Relaxed point defects in Lu2Sn2O7 (Fd-3m)

Each is one defect in a periodic cell, named by the atoms that it adds and removes. Nearby atoms may have rearranged, and its site needn't be the most stable one. Unless it was free, the lattice is the bulk crystal's, which may come from another functional.

Sn in place of one Lu atom (Lu15O56Sn17, charge -1), loosely relaxed in r2SCAN:
88
Lattice="0 10.2999 0 -10.2999 0 0 0 0 10.2999" pbc="T T T"
Sn -2.599 2.595 0
Sn -7.707 7.698 0.002
Lu -2.556 7.726 0.017
O -1.289 3.869 0.926
O -6.434 9.011 0.924
O -6.057 1.289 1.284
O -3.88 3.539 1.287
O -9.012 4.243 1.284
O -6.762 6.42 1.287
O -3.865 6.435 1.291
O -0.929 6.426 1.287
O -3.88 9.372 1.293
O -8.911 1.387 1.379
O -1.755 1.381 1.379
O -8.936 8.552 1.362
O -6.444 3.856 1.648
O -1.39 8.912 1.76
Sn -2.599 0.001 2.593
Sn -5.148 2.576 2.573
Lu -0.02 2.568 2.569
Lu -2.572 5.148 2.573
Sn -7.725 5.152 2.573
Sn -10.298 7.701 2.592
Lu -5.152 7.73 2.572
Lu -7.726 10.288 2.575
O -3.88 1.288 3.538
O -9.011 6.422 3.534
O -1.292 0.925 3.87
O -6.443 1.647 3.853
O -8.652 3.863 3.859
O -4.222 3.865 3.861
O -1.296 3.862 3.864
O -6.434 6.075 3.862
O -1.286 6.762 3.879
O -9.371 9.009 3.866
O -6.432 9.008 3.867
O -3.537 9.013 3.88
O -9.011 1.287 4.241
O -3.863 6.436 4.215
Sn -10.296 0.001 5.147
Sn -7.724 2.577 5.146
Lu -0.003 5.145 5.148
Lu -7.724 7.726 5.145
Lu -5.149 0.001 5.151
Lu -2.571 2.572 5.152
Sn -5.145 5.153 5.151
Sn -2.578 7.72 5.15
O -1.284 9.013 6.047
O -6.434 3.864 6.073
O -6.766 1.291 6.419
O -3.867 1.295 6.436
O -0.928 1.292 6.423
O -9.009 3.532 6.422
O -3.864 4.219 6.435
O -9.006 6.433 6.428
O -6.079 6.437 6.433
O -1.646 6.443 6.441
O -3.852 8.656 6.442
O -9.007 9.365 6.423
O -1.289 3.881 6.766
O -6.417 9.01 6.764
Sn -7.702 0 7.697
Lu -2.576 0.007 7.728
Lu -5.152 2.577 7.728
Sn -0.002 2.596 7.7
Lu -7.726 5.149 7.721
Sn -2.578 5.154 7.72
Lu -10.294 7.723 7.724
Sn -5.142 7.72 7.718
O -8.941 1.358 8.55
O -3.86 6.439 8.655
O -1.372 1.75 8.929
O -8.55 8.927 8.926
O -1.385 8.912 8.908
O -6.433 0.929 9.006
O -9.368 3.869 9.005
O -6.434 3.871 9.001
O -3.532 3.88 9.01
O -1.288 6.051 9.014
O -6.42 6.771 9.01
O -4.248 9.02 9.006
O -3.875 1.295 9.369
O -9.005 6.424 9.363
Sn -10.278 0.003 10.276
Sn -5.151 0.002 10.298
Lu -7.715 2.58 10.289
Sn -10.297 5.149 10.297
Lu -5.151 5.148 10.293
